Relaxed point defects in Na2ReN3 (Cmc21)

Each is one defect in a periodic cell, named by the atoms that it adds and removes. Nearby atoms may have rearranged, and its site needn't be the most stable one. Unless it was free, the lattice is the bulk crystal's, which may come from another functional.

N in place of one Na atom (N37Na23Re12, charge -2), loosely relaxed in r2SCAN:
72
Lattice="-10.8231 0 0 -5.4115 9.6117 0 0 0 -11.0348" pbc="T T T"
Na -1.518 0.903 -11.005
Re -10.881 4.183 -10.954
Re -5.556 7.259 -11.02
Na -9.087 7.398 -10.998
Na -12.486 7.527 -11.026
Re -5.23 0.973 -10.928
Na -7.319 4.178 -10.82
N -10.867 3.831 -9.086
N -5.417 6.99 -9.078
N -5.359 0.677 -9.042
N -4.024 4.399 -8.673
N -1.321 1.116 -8.579
N -9.428 7.643 -8.552
N -12.296 7.747 -8.584
N -6.922 4.507 -8.382
Na -12.693 5.389 -8.403
Na -14.555 8.63 -8.354
Na -3.519 2.12 -8.346
Na -7.115 2.155 -8.315
N -9.313 1.374 -8.24
Na -9.129 5.315 -8.235
Na -7.183 8.419 -8.245
Re -10.833 8.635 -8.158
Re -10.844 2.211 -8.109
Re -5.391 5.394 -8.145
N -11.076 2.58 -6.265
N -5.214 5.774 -6.274
N -10.837 8.927 -6.282
N -3.92 1.896 -5.882
N -6.777 1.959 -5.85
N -12.31 5.272 -5.946
N -9.445 5.072 -5.82
N -6.903 8.208 -5.776
N -14.843 8.49 -5.792
Na -9.04 1.224 -5.666
Na -7.158 4.314 -5.656
Na -1.773 0.922 -5.532
Na -9.097 7.408 -5.546
Na -12.675 7.553 -5.55
Re -5.369 1.003 -5.426
Na -3.618 4.224 -5.421
Re -10.964 4.261 -5.433
Re -5.368 7.418 -5.373
N -11.086 4.034 -3.556
N -5.366 0.76 -3.54
N -5.279 7.149 -3.51
N -9.372 1.598 -3.27
N -6.847 4.559 -3.275
N -1.381 1.238 -3.16
N -9.413 7.694 -3.16
N -12.265 7.784 -3.102
N -3.977 4.459 -2.97
Na -14.437 8.841 -2.97
Na -9.073 5.339 -2.83
Na -7.191 8.504 -2.822
Na -3.554 2.145 -2.67
Na -7.166 2.235 -2.672
Re -10.88 2.327 -2.75
Na -12.715 5.498 -2.655
Re -10.801 8.675 -2.697
Re -5.438 5.422 -2.645
N -10.926 2.581 -0.878
N -5.681 5.486 -0.787
N -10.723 8.927 -0.823
N -14.098 9.157 -0.607
N -6.504 2.061 -0.352
N -6.978 8.209 -0.384
N -9.441 5.107 -0.342
N -14.84 8.237 -0.319
N -3.698 1.788 -0.223
N -12.307 5.174 -0.248
Na -3.736 4.19 -0.079

N in place of one Na atom (N37Na23Re12, charge -4), loosely relaxed in r2SCAN:
72
Lattice="-10.8231 0 0 -5.4115 9.6117 0 0 0 -11.0348" pbc="T T T"
Re -10.872 4.329 -10.974
Re -5.533 7.305 -10.988
Na -9.098 7.514 -10.988
Re -5.205 1.057 -10.927
Na -7.361 4.256 -10.831
N -10.753 3.594 -9.231
N -5.341 0.594 -9.088
N -5.409 6.929 -9.073
N -1.362 1.011 -8.564
N -4.034 4.343 -8.612
N -12.311 7.689 -8.574
Na -12.651 5.315 -8.454
N -9.41 7.575 -8.531
Na -7.129 2.093 -8.361
N -6.937 4.462 -8.378
Na -3.503 2.052 -8.316
Na -14.537 8.509 -8.283
N -9.274 1.196 -8.197
Na -9.175 5.232 -8.244
Na -7.185 8.363 -8.241
Re -10.832 8.565 -8.166
Re -10.809 2.061 -8.15
Re -5.408 5.343 -8.121
N -11.044 2.701 -6.376
N -5.27 5.763 -6.251
N -10.835 9.01 -6.32
N -12.35 5.335 -5.988
N -6.779 2.022 -5.856
N -3.886 1.944 -5.825
N -9.421 5.154 -5.823
N -6.894 8.238 -5.775
Na -9.032 1.213 -5.688
N -14.832 8.441 -5.742
Na -7.196 4.329 -5.601
Na -9.109 7.451 -5.565
Na -1.721 0.988 -5.547
Re -10.968 4.343 -5.486
Na -12.638 7.576 -5.532
Re -5.368 1.062 -5.427
Na -3.592 4.263 -5.428
Re -5.39 7.405 -5.348
N -11.107 3.944 -3.656
N -5.407 0.707 -3.565
N -5.346 7.137 -3.479
N -9.348 1.518 -3.318
N -1.445 1.162 -3.153
N -6.856 4.526 -3.198
N -9.416 7.655 -3.17
N -12.304 7.733 -3.068
N -3.976 4.478 -2.956
Na -14.463 8.804 -2.96
Re -10.887 2.232 -2.809
Na -9.128 5.294 -2.835
Na -7.236 8.497 -2.802
Na -3.56 2.133 -2.707
Re -10.82 8.625 -2.706
Na -7.198 2.182 -2.618
Na -12.65 5.424 -2.605
Re -5.446 5.416 -2.608
N -10.94 2.807 -1.038
N -10.719 9.041 -0.868
N -5.652 5.52 -0.75
N -14.118 9.24 -0.592
N -6.493 2.163 -0.305
N -9.428 5.276 -0.343
N -14.832 8.299 -0.292
N -6.951 8.26 -0.344
N -3.648 1.845 -0.197
N -12.378 5.274 -0.133
Na -1.44 1.03 -0.009
Na -3.731 4.206 -0.032
Na -12.467 7.604 -0.001

N in place of one Na atom (N37Na23Re12, charge +3, atomic moments summing to 0.8 μB), loosely relaxed in r2SCAN:
72
Lattice="-10.8231 0 0 -5.4115 9.6117 0 0 0 -11.0348" pbc="T T T"
Re -10.739 4.196 -11.012
Na -8.948 7.626 -11.009
Na -3.84 4.273 -10.944
Re -5.883 0.857 -10.833
Re -5.169 7.773 -10.826
N -7.743 1.29 -10.705
N -14.472 8.942 -10.717
N -8.764 0.532 -10.193
N -5.178 0.695 -9.129
N -10.467 3.829 -9.133
N -5.405 7.122 -9.116
N -9.291 0.992 -9.008
N -1.403 1.53 -8.885
N -6.786 4.464 -8.869
N -12.089 7.663 -8.746
N -3.957 4.541 -8.509
N -9.248 7.745 -8.547
Re -10.678 2.165 -8.421
Na -12.495 5.271 -8.416
Na -7.117 8.754 -8.351
Na -8.902 5.443 -8.306
Na -7.197 2.238 -8.245
Re -5.457 5.424 -8.247
Re -10.722 8.618 -8.195
Na -3.608 2.215 -8.124
Na -14.27 8.288 -8.091
N -10.588 2.377 -6.575
N -5.689 5.684 -6.39
N -10.849 8.884 -6.33
N -12.19 4.891 -6.02
N -6.692 8.51 -6.01
N -6.893 1.888 -5.936
N -9.351 5.13 -5.947
N -4.036 1.883 -5.716
Na -3.681 4.311 -5.656
N -14.693 8.031 -5.745
Na -9.03 0.814 -5.568
Re -10.702 4.065 -5.599
Na -8.918 7.513 -5.615
Na -12.433 7.222 -5.481
Re -5.483 7.343 -5.502
Re -5.499 0.939 -5.434
Na -1.752 1.154 -5.413
Na -7.214 4.18 -5.405
N -10.686 3.813 -3.731
N -5.773 7.064 -3.655
N -5.682 0.644 -3.566
N -9.587 1.054 -3.278
N -4.052 4.653 -3.205
N -9.348 7.846 -3.086
Na -14.409 8.388 -3.117
N -12.187 7.511 -3.018
Na -3.905 2.264 -2.938
N -1.586 1.505 -2.834
Na -12.58 5.154 -2.788
Na -9.048 5.484 -2.773
Na -7.17 8.747 -2.754
Na -7.413 2.084 -2.657
Re -10.784 2.217 -2.736
Re -10.864 8.621 -2.671
Re -5.385 5.592 -2.573
N -6.8 4.539 -2.437
N -10.41 2.633 -0.936
N -4.753 6.38 -0.907
N -10.916 8.958 -0.772
N -5.221 2.272 -0.53
N -9.552 5.412 -0.399
Na -1.612 1.304 -0.262
N -12.37 4.818 -0.229
N -6.642 8.576 -0.226
Na -7.431 3.987 -0.117
Na -12.52 7.221 -0.133

N in place of one Na atom (N37Na23Re12, charge -1, atomic moments summing to 0.7 μB), loosely relaxed in r2SCAN:
72
Lattice="-10.8231 0 0 -5.4115 9.6117 0 0 0 -11.0348" pbc="T T T"
Na -1.52 0.944 -10.999
Re -10.865 4.182 -10.955
Re -5.556 7.284 -10.967
Na -12.494 7.513 -11.007
Re -5.24 0.987 -10.932
Na -7.285 4.226 -10.877
N -5.355 0.684 -9.05
N -10.852 3.831 -9.09
N -5.401 7.047 -9.041
N -4.018 4.433 -8.652
N -1.334 1.127 -8.584
N -9.439 7.643 -8.59
N -12.307 7.758 -8.593
Na -7.127 2.155 -8.367
N -6.9 4.523 -8.432
Na -12.651 5.391 -8.382
N -9.324 1.356 -8.26
Na -3.532 2.125 -8.305
Na -14.537 8.638 -8.306
Na -9.129 5.316 -8.236
Na -7.224 8.45 -8.236
Re -10.835 8.637 -8.174
Re -10.845 2.209 -8.115
Re -5.393 5.414 -8.141
N -11.066 2.569 -6.269
N -5.251 5.745 -6.263
N -10.818 8.92 -6.297
N -6.776 1.946 -5.879
N -3.918 1.894 -5.868
N -12.288 5.259 -5.943
N -9.422 5.049 -5.805
N -6.906 8.198 -5.781
N -14.86 8.456 -5.785
Na -9.037 1.218 -5.69
Na -7.156 4.278 -5.635
Na -12.659 7.536 -5.581
Na -1.774 0.919 -5.522
Na -3.587 4.214 -5.478
Na -9.113 7.383 -5.536
Re -5.37 0.994 -5.438
Re -10.947 4.243 -5.431
Re -5.387 7.395 -5.373
N -5.387 0.747 -3.551
N -11.081 4.001 -3.555
N -5.314 7.122 -3.493
N -9.37 1.564 -3.275
N -6.858 4.539 -3.188
N -1.375 1.211 -3.131
N -9.424 7.695 -3.127
N -12.283 7.769 -3.113
N -4 4.447 -3.044
Na -14.438 8.822 -3.047
Na -9.101 5.331 -2.823
Na -7.213 8.508 -2.815
Na -3.55 2.129 -2.717
Na -7.18 2.191 -2.653
Re -10.869 2.303 -2.739
Re -5.427 5.411 -2.661
Na -12.708 5.479 -2.663
Re -10.828 8.672 -2.698
N -10.892 2.575 -0.869
N -5.518 5.589 -0.769
N -10.791 8.947 -0.827
N -14.124 9.22 -0.614
N -6.503 2.099 -0.336
N -9.427 5.116 -0.334
N -12.299 5.166 -0.255
N -6.972 8.209 -0.336
N -14.89 8.373 -0.25
N -3.697 1.771 -0.244
Na -3.689 4.15 -0.021
Na -9.14 7.415 -0.006

N in place of one Na atom (N37Na23Re12, charge -3, atomic moments summing to 0.9 μB), loosely relaxed in r2SCAN:
72
Lattice="-10.8231 0 0 -5.4115 9.6117 0 0 0 -11.0348" pbc="T T T"
Re -10.873 4.292 -10.978
Re -5.534 7.294 -10.994
Na -9.089 7.467 -10.998
Na -12.505 7.575 -11.028
Re -5.216 1.004 -10.916
Na -7.351 4.232 -10.837
N -10.766 3.672 -9.187
N -5.393 6.952 -9.068
N -5.329 0.665 -9.039
N -1.349 1.058 -8.584
N -4.028 4.36 -8.624
N -12.287 7.744 -8.583
Na -12.653 5.345 -8.467
N -9.419 7.628 -8.54
Na -7.135 2.122 -8.358
N -6.931 4.484 -8.389
Na -3.487 2.092 -8.296
Na -7.171 8.393 -8.252
Na -14.54 8.549 -8.299
N -9.286 1.241 -8.223
Na -9.162 5.269 -8.242
Re -10.822 8.623 -8.153
Re -10.812 2.11 -8.144
Re -5.4 5.361 -8.126
N -11.042 2.635 -6.33
N -5.256 5.747 -6.251
N -10.83 8.934 -6.278
N -12.323 5.293 -6.007
N -6.769 1.967 -5.875
N -3.911 1.9 -5.835
N -9.421 5.111 -5.821
N -6.891 8.218 -5.793
N -14.827 8.433 -5.754
Na -9.037 1.2 -5.69
Na -7.182 4.304 -5.617
Na -1.736 0.953 -5.54
Re -10.96 4.297 -5.475
Na -9.091 7.411 -5.543
Na -12.651 7.529 -5.53
Re -5.375 1.011 -5.419
Na -3.58 4.241 -5.429
Re -5.384 7.395 -5.357
N -11.115 4 -3.627
N -5.419 0.76 -3.534
N -5.346 7.139 -3.489
N -9.358 1.555 -3.323
N -1.438 1.191 -3.165
N -6.857 4.525 -3.216
N -9.422 7.709 -3.155
N -12.28 7.769 -3.072
N -3.978 4.476 -2.973
Na -14.476 8.831 -2.99
Re -10.892 2.267 -2.81
Na -9.119 5.309 -2.841
Na -7.21 8.519 -2.79
Na -3.566 2.147 -2.709
Re -10.819 8.677 -2.69
Na -7.217 2.212 -2.606
Re -5.449 5.413 -2.62
Na -12.678 5.456 -2.599
N -10.94 2.75 -1.01
N -5.654 5.511 -0.759
N -10.738 8.969 -0.823
N -14.127 9.23 -0.624
N -9.429 5.227 -0.365
N -6.493 2.106 -0.303
N -14.837 8.297 -0.307
N -6.957 8.252 -0.336
N -3.68 1.803 -0.222
N -12.368 5.247 -0.145
Na -1.448 1.001 -0.014
Na -3.732 4.2 -0.034

N in place of one Re atom (N37Na24Re11, charge -2), loosely relaxed in r2SCAN:
72
Lattice="-10.8231 0 0 -5.4115 9.6117 0 0 0 -11.0348" pbc="T T T"
Re -10.966 4.301 -10.967
Na -9.128 7.368 -10.955
Re -5.324 1.007 -10.949
Na -3.484 4.255 -10.893
Re -5.445 7.369 -10.939
N -11.285 4.059 -9.25
N -5.248 0.713 -9.079
N -5.474 7.095 -9.057
N -0.85 0.849 -8.89
N -10.513 1.074 -8.798
N -9.339 1.262 -8.726
N -6.772 4.427 -8.605
N -12.322 7.89 -8.646
N -3.903 4.572 -8.473
N -9.471 7.605 -8.549
Na -9.241 5.053 -8.42
Na -7.066 2.127 -8.293
Na -14.516 8.486 -8.29
Re -5.403 5.43 -8.152
Na -7.304 8.408 -8.183
Re -10.816 8.684 -8.186
Na -12.533 5.639 -8.137
Na -2.052 2.802 -7.934
N -5.489 5.748 -6.277
N -10.836 8.947 -6.306
N -11.218 2.589 -6.192
N -9.424 4.908 -5.956
N -3.973 1.935 -5.888
N -14.977 8.443 -5.896
N -6.854 1.926 -5.818
N -12.376 5.284 -5.764
N -7.015 8.262 -5.765
Na -3.668 4.273 -5.59
Na -9.231 7.229 -5.596
Na -9.252 1.29 -5.543
Na -7.263 4.255 -5.522
Na -12.72 7.593 -5.481
Re -5.391 1.009 -5.436
Re -10.983 4.173 -5.436
Re -5.507 7.418 -5.41
Na -1.82 0.988 -5.309
N -5.314 0.744 -3.551
N -10.93 3.85 -3.508
N -5.408 7.142 -3.536
N -4.075 4.482 -3.189
N -9.531 7.622 -3.151
N -12.375 7.891 -3.066
N -1.443 1.173 -2.959
N -9.344 1.369 -2.986
N -6.919 4.584 -3.006
Na -12.645 5.461 -2.947
Na -7.15 2.205 -2.825
Na -3.558 2.223 -2.77
Na -7.321 8.474 -2.814
Re -5.428 5.458 -2.66
Na -14.579 8.679 -2.729
Re -10.852 8.684 -2.678
Re -10.863 2.222 -2.599
Na -9.214 5.292 -2.611
N -10.89 2.517 -0.761
N -5.278 5.704 -0.777
N -10.763 8.945 -0.796
N -12.308 5.275 -0.626
N -3.914 1.942 -0.385
N -6.928 8.189 -0.374
Na -1.746 0.958 -0.254
Na -9.002 1.173 -0.266
N -6.768 1.941 -0.305
N -14.897 8.417 -0.27
N -9.357 5.101 -0.142
Na -12.642 7.501 -0.075
Na -7.179 4.285 -0.018

N in place of one Re atom (N37Na24Re11, charge +1, atomic moments summing to 0.7 μB), loosely relaxed in r2SCAN:
72
Lattice="-10.8231 0 0 -5.4115 9.6117 0 0 0 -11.0348" pbc="T T T"
Re -5.48 0.972 -10.95
Re -10.844 4.094 -10.89
Re -5.433 7.405 -10.933
N -5.342 0.717 -9.067
N -5.466 7.142 -9.051
N -1.383 1.76 -9.031
N -10.624 3.526 -9.013
N -11.262 2.421 -8.643
N -6.863 4.489 -8.642
N -3.994 4.565 -8.577
N -12.191 7.703 -8.61
N -9.317 7.725 -8.623
Na -12.563 5.326 -8.409
Na -7.125 8.791 -8.361
Na -7.162 2.187 -8.318
Na -3.672 2.257 -8.293
Na -9.072 5.34 -8.293
Re -5.465 5.455 -8.189
Na -14.42 8.365 -8.183
Re -10.754 8.645 -8.2
N -10.361 1.75 -7.336
N -10.381 2.536 -6.358
N -5.52 5.718 -6.312
N -10.738 8.896 -6.319
N -12.18 4.976 -6.041
N -6.838 1.854 -5.941
N -6.702 8.468 -5.939
N -3.96 1.926 -5.833
N -9.326 5.249 -5.803
N -14.676 8.157 -5.766
Na -3.632 4.313 -5.587
Re -5.395 0.959 -5.463
Na -1.698 1.151 -5.499
Re -10.706 4.193 -5.496
Na -7.183 4.185 -5.494
Na -12.431 7.315 -5.54
Na -8.89 7.542 -5.543
Na -8.933 0.848 -5.37
Re -5.409 7.385 -5.438
N -5.475 0.66 -3.59
N -10.79 3.856 -3.604
N -5.569 7.095 -3.57
N -9.446 1.183 -3.052
N -1.504 1.343 -3.082
N -6.846 4.412 -3.065
N -3.98 4.595 -3.084
N -12.191 7.596 -3.078
N -9.337 7.736 -3.065
Na -3.737 2.235 -2.897
Na -9.052 5.38 -2.822
Na -14.44 8.393 -2.845
Na -7.215 2.104 -2.736
Re -10.842 2.211 -2.706
Na -12.567 5.281 -2.672
Re -5.47 5.438 -2.665
Re -10.809 8.614 -2.674
Na -7.165 8.636 -2.74
N -10.823 2.504 -0.832
N -5.525 5.742 -0.788
N -10.843 8.915 -0.795
Na -9.095 0.921 -0.451
N -4.14 1.975 -0.443
Na -1.933 1.143 -0.292
N -14.762 8.242 -0.317
N -6.805 8.434 -0.305
N -6.989 1.839 -0.227
N -9.467 5.122 -0.187
N -12.325 4.999 -0.127
Na -7.23 4.204 -0.021
Na -3.74 4.263 -0.001
Na -12.555 7.392 -0.005
Na -9.01 7.474 -0.022

N in place of one Re atom (N37Na24Re11, charge -1, atomic moments summing to 0.6 μB), loosely relaxed in r2SCAN:
72
Lattice="-10.8231 0 0 -5.4115 9.6117 0 0 0 -11.0348" pbc="T T T"
Re -5.314 0.999 -10.958
Re -10.952 4.25 -10.974
Na -9.131 7.378 -10.956
Na -3.559 4.227 -10.944
Re -5.446 7.368 -10.945
N -11.304 4.081 -9.241
N -5.223 0.7 -9.09
N -5.458 7.096 -9.063
N -0.874 0.878 -8.881
N -10.538 1.098 -8.792
N -9.368 1.29 -8.721
N -12.321 7.889 -8.658
N -6.784 4.445 -8.618
N -9.472 7.58 -8.554
N -3.901 4.561 -8.501
Na -9.215 5.106 -8.362
Na -7.043 2.13 -8.303
Na -14.515 8.504 -8.285
Re -5.398 5.43 -8.166
Na -7.302 8.403 -8.186
Re -10.81 8.673 -8.196
Na -12.577 5.658 -8.097
Na -2.135 2.775 -7.893
N -5.479 5.757 -6.296
N -10.828 8.948 -6.32
N -11.212 2.619 -6.2
N -3.96 1.933 -5.87
N -9.435 4.938 -5.925
N -14.958 8.451 -5.88
N -6.846 1.931 -5.823
N -6.994 8.273 -5.762
N -12.381 5.283 -5.744
Na -9.237 1.288 -5.555
Na -3.695 4.275 -5.586
Na -9.204 7.275 -5.589
Na -7.254 4.262 -5.528
Na -12.699 7.61 -5.475
Re -5.387 1.007 -5.441
Re -10.987 4.187 -5.414
Re -5.491 7.422 -5.411
Na -1.806 0.987 -5.313
N -5.334 0.719 -3.559
N -10.938 3.863 -3.483
N -5.4 7.134 -3.537
N -4.058 4.476 -3.182
N -9.523 7.611 -3.142
N -1.431 1.182 -2.964
N -9.35 1.384 -2.987
N -6.906 4.572 -3.016
Na -12.671 5.463 -2.959
N -12.375 7.858 -3.045
Na -7.143 2.201 -2.834
Na -3.583 2.196 -2.796
Na -7.309 8.47 -2.817
Na -9.16 5.295 -2.679
Re -5.419 5.452 -2.666
Na -14.574 8.683 -2.738
Re -10.852 8.667 -2.676
Re -10.862 2.223 -2.594
N -5.278 5.701 -0.782
N -10.757 8.933 -0.797
N -10.898 2.5 -0.727
N -12.302 5.27 -0.573
N -3.91 1.934 -0.411
N -6.937 8.175 -0.377
N -6.767 1.928 -0.302
N -14.906 8.421 -0.288
Na -1.768 0.927 -0.245
Na -8.988 1.147 -0.245
N -9.371 5.076 -0.153
Na -12.659 7.554 -0.073
Na -7.149 4.265 -0.025

Na in place of one N atom (N35Na25Re12, charge +1, atomic moments summing to 0.9 μB), loosely relaxed in r2SCAN:
72
Lattice="-10.8231 0 0 -5.4115 9.6117 0 0 0 -11.0348" pbc="T T T"
Re -10.67 4.171 -10.961
Na -3.698 4.344 -10.97
Na -12.485 7.29 -10.994
Na -8.982 7.574 -11.02
Re -5.466 1.019 -10.853
Re -5.427 7.427 -10.874
Na -10.287 0.749 -10.234
N -10.38 3.681 -9.15
N -5.345 0.693 -8.988
N -5.593 7.101 -9.018
N -1.412 1.291 -8.795
N -6.822 4.391 -8.619
N -12.179 7.651 -8.553
N -9.335 7.702 -8.569
N -3.96 4.626 -8.503
Na -7.21 2.13 -8.345
Na -12.483 5.267 -8.296
Na -8.972 5.391 -8.287
Na -3.627 2.253 -8.243
Na -14.397 8.084 -8.173
Na -7.23 8.658 -8.229
Re -5.489 5.427 -8.146
Re -10.764 8.62 -8.136
Re -11.149 2.415 -8.034
N -5.608 5.7 -6.274
N -10.76 8.899 -6.256
N -10.907 2.471 -6.184
N -6.952 1.825 -5.853
N -9.432 5.129 -5.878
N -6.836 8.432 -5.865
N -4.081 1.98 -5.811
N -14.793 8.18 -5.79
Na -9.182 0.928 -5.564
Na -7.267 4.187 -5.57
N -12.28 5.109 -5.638
Na -3.688 4.325 -5.529
Na -12.506 7.42 -5.495
Na -9.004 7.45 -5.476
Re -5.466 0.971 -5.415
Re -5.506 7.376 -5.421
Na -1.89 1.097 -5.332
Re -10.815 4.185 -5.34
N -5.49 0.728 -3.531
N -10.639 3.875 -3.475
N -5.6 7.132 -3.549
N -9.444 1.093 -3.163
Na -7.315 2.232 -3.18
Na -14.448 8.346 -3.21
N -6.851 4.468 -3.076
N -3.992 4.633 -3.066
N -12.224 7.68 -3.03
N -9.363 7.799 -3.033
N -1.504 1.431 -2.923
Na -3.764 2.283 -2.762
Na -12.539 5.292 -2.727
Na -9.012 5.462 -2.719
Re -5.476 5.477 -2.652
Na -7.172 8.691 -2.694
Re -10.751 2.186 -2.64
Re -10.83 8.681 -2.628
Na -8.401 0.537 -1.136
N -10.539 2.433 -0.802
N -5.504 5.801 -0.778
N -10.886 8.986 -0.753
N -9.375 5.278 -0.353
Na -1.952 1.306 -0.262
N -4.132 2.048 -0.314
N -6.726 8.536 -0.265
N -12.255 4.915 -0.208
N -6.963 1.905 -0.079
N -14.714 8.289 -0.068
Na -7.242 4.23 -0.028

Na in place of one Re atom (N36Na25Re11, charge -4, atomic moments summing to 1.4 μB), loosely relaxed in r2SCAN:
72
Lattice="-10.8231 0 0 -5.4115 9.6117 0 0 0 -11.0348" pbc="T T T"
Re -10.796 4.417 -11.015
Na -3.64 4.543 -11.01
Re -5.435 7.525 -11.014
Re -5.455 1.144 -10.931
N -10.809 4.294 -9.251
N -5.504 6.661 -9.341
N -5.561 0.493 -9.149
N -10.555 0.195 -8.722
N -9.461 0.7 -8.666
N -9.271 7.699 -8.562
N -6.831 4.11 -8.5
N -12.191 7.503 -8.526
N -3.839 4.427 -8.426
Na -7.409 1.872 -8.288
Na -4.131 2.199 -8.31
Na -11.092 2.389 -8.284
Na -14.464 7.94 -8.251
Na -6.997 8.308 -8.311
Re -5.435 5.184 -8.212
Na -9.005 5.319 -8.238
Re -10.794 8.516 -8.168
Na -12.499 5.259 -8.059
N -5.566 5.984 -6.466
N -10.797 8.964 -6.305
N -10.907 2.604 -6.1
N -6.974 1.83 -5.853
N -4.07 2.001 -5.921
N -6.841 8.611 -5.862
N -9.362 5.132 -5.819
N -14.727 8.358 -5.797
Na -7.207 4.209 -5.648
Na -3.702 4.356 -5.595
N -12.322 5.158 -5.644
Na -8.97 7.47 -5.558
Na -12.542 7.485 -5.47
Re -5.455 7.551 -5.467
Re -5.461 1.012 -5.44
Na -9.231 1.072 -5.399
Na -1.854 1.251 -5.284
Re -10.828 4.212 -5.333
N -5.537 7.059 -3.651
N -5.4 0.753 -3.57
N -10.745 3.894 -3.416
N -6.9 4.367 -3.223
N -3.953 4.513 -3.16
N -9.322 7.758 -3.15
N -12.244 7.756 -3.045
N -9.474 1.199 -2.926
N -1.562 1.416 -2.856
Na -12.593 5.388 -2.876
Na -7.277 2.115 -2.795
Re -5.48 5.344 -2.78
Na -9.001 5.419 -2.829
Na -14.504 8.435 -2.776
Na -3.768 2.271 -2.66
Na -7.141 8.619 -2.733
Re -10.767 8.667 -2.691
Re -10.846 2.262 -2.52
N -5.553 5.904 -1.022
N -10.682 9.115 -0.876
N -10.78 2.564 -0.674
N -12.284 5.257 -0.516
N -9.31 5.297 -0.465
Na -1.89 1.207 -0.354
Na -9.072 1 -0.256
N -6.94 1.993 -0.342
N -14.694 8.31 -0.293
N -6.871 8.554 -0.257
N -4.004 2.165 -0.081
Na -12.475 7.523 -0.065
Na -7.196 4.35 -0.01
Na -8.993 7.549 -0.008

Na in place of one Re atom (N36Na25Re11, charge -2), loosely relaxed in r2SCAN:
72
Lattice="-10.8231 0 0 -5.4115 9.6117 0 0 0 -11.0348" pbc="T T T"
Na -7.215 4.285 -11.003
Re -10.779 4.378 -11.023
Na -3.613 4.467 -11.023
Re -5.436 7.487 -10.982
Re -5.486 1.015 -10.904
N -10.821 4.246 -9.254
N -5.622 6.762 -9.238
N -5.707 0.639 -9.053
N -10.648 0.221 -9.011
N -9.588 0.683 -8.853
N -9.329 7.83 -8.611
N -6.801 4.112 -8.485
N -3.865 4.535 -8.476
N -12.171 7.544 -8.5
Na -4.222 2.303 -8.301
Na -11.221 2.373 -8.253
Na -9.024 5.352 -8.293
Na -14.453 7.924 -8.341
Na -7.09 8.395 -8.289
Na -7.566 1.946 -8.183
Re -5.464 5.245 -8.181
Na -12.487 5.268 -8.056
Re -10.833 8.618 -8.141
N -5.591 5.899 -6.38
N -10.791 8.921 -6.265
N -10.803 2.563 -6.108
N -4.093 1.994 -5.916
N -9.362 5.166 -5.871
N -14.733 8.293 -5.892
N -6.791 8.588 -5.88
N -6.962 1.808 -5.817
Na -7.235 4.211 -5.636
N -12.303 5.082 -5.639
Na -3.696 4.359 -5.538
Na -12.536 7.413 -5.492
Na -8.952 7.467 -5.542
Re -5.44 7.511 -5.459
Re -5.455 0.99 -5.412
Re -10.772 4.185 -5.353
Na -9.208 1.004 -5.349
Na -1.824 1.285 -5.289
N -5.489 7.148 -3.596
N -5.391 0.8 -3.524
N -10.635 3.886 -3.436
N -6.843 4.46 -3.217
N -3.965 4.593 -3.105
N -12.178 7.767 -3.083
N -9.318 7.829 -3.126
N -9.467 1.148 -2.935
N -1.555 1.481 -2.871
Na -7.31 2.19 -2.852
Na -12.53 5.351 -2.906
Na -8.982 5.462 -2.798
Na -7.107 8.721 -2.78
Na -3.744 2.332 -2.657
Re -5.464 5.449 -2.726
Na -14.441 8.429 -2.733
Re -10.761 8.72 -2.67
Re -10.805 2.262 -2.537
N -5.55 5.802 -0.89
N -10.725 8.988 -0.784
N -10.716 2.531 -0.687
N -12.273 5.182 -0.556
Na -9.033 0.918 -0.4
Na -1.87 1.211 -0.371
N -6.886 1.916 -0.42
N -9.303 5.29 -0.442
N -6.79 8.556 -0.352
N -14.678 8.226 -0.249
N -4.05 2.035 -0.074
Na -12.464 7.4 -0.015
Na -8.933 7.528 -0.023

Re in place of one N atom (N35Na24Re13, charge -2), loosely relaxed in r2SCAN:
72
Lattice="-10.8231 0 0 -5.4115 9.6117 0 0 0 -11.0348" pbc="T T T"
Re -10.74 4.303 -11.004
Na -12.862 7.669 -10.955
Re -5.385 0.992 -10.908
Re -5.608 7.625 -10.912
N -15 8.908 -10.681
N -6.035 6.509 -9.447
Re -10.46 0.288 -9.26
N -10.437 3.94 -9.197
N -5.397 0.641 -9.043
N -3.872 4.468 -8.683
N -9.464 7.571 -8.589
Na -12.403 5.314 -8.466
N -12.315 7.716 -8.51
N -1.285 0.871 -8.437
Na -3.524 2.119 -8.352
Na -7.494 1.755 -8.269
N -6.806 3.944 -8.26
Re -5.487 5.124 -8.304
Re -10.88 2.383 -8.22
Na -8.811 5.29 -8.237
Re -10.833 8.591 -8.153
Na -7.259 8.224 -8.113
Na -14.545 7.686 -7.901
N -5.366 6.003 -6.575
N -10.806 2.631 -6.354
N -10.765 8.942 -6.286
N -12.155 5.32 -5.958
N -4.046 2.031 -5.869
N -9.253 5.111 -5.795
Na -1.776 1.081 -5.692
N -6.913 1.823 -5.68
Na -7.034 4.194 -5.718
N -6.987 8.38 -5.714
Na -3.56 4.403 -5.609
N -14.846 8.432 -5.59
Na -9.172 1.115 -5.493
Re -10.795 4.295 -5.475
Na -9.125 7.415 -5.479
Na -12.618 7.576 -5.456
Re -5.387 0.991 -5.394
Re -5.501 7.451 -5.418
N -10.919 3.975 -3.62
N -5.576 6.944 -3.621
N -5.255 0.683 -3.52
N -1.466 1.27 -3.21
N -3.773 4.528 -3.162
N -9.569 7.553 -3.077
N -9.395 1.421 -2.967
N -12.416 7.881 -3.025
Na -7.339 8.528 -3.011
Na -14.666 8.623 -3.038
Na -8.888 5.253 -2.889
Na -7.113 2.139 -2.837
Na -3.603 2.243 -2.77
Re -10.931 2.3 -2.744
N -6.667 4.4 -2.615
Re -5.197 5.413 -2.578
Na -12.5 5.519 -2.639
Re -10.874 8.645 -2.632
N -11.126 2.698 -0.941
N -4.801 6.187 -0.926
N -10.808 8.937 -0.76
N -7.034 8.243 -0.659
Na -9.036 1.441 -0.512
N -9.272 5.094 -0.527
N -6.808 1.935 -0.282
N -3.951 1.945 -0.271
Na -1.802 0.974 -0.176
Na -7.016 4.35 -0.134
N -12.131 5.398 -0.148
Na -3.452 4.329 -0.008
Na -9.132 7.368 -0.022
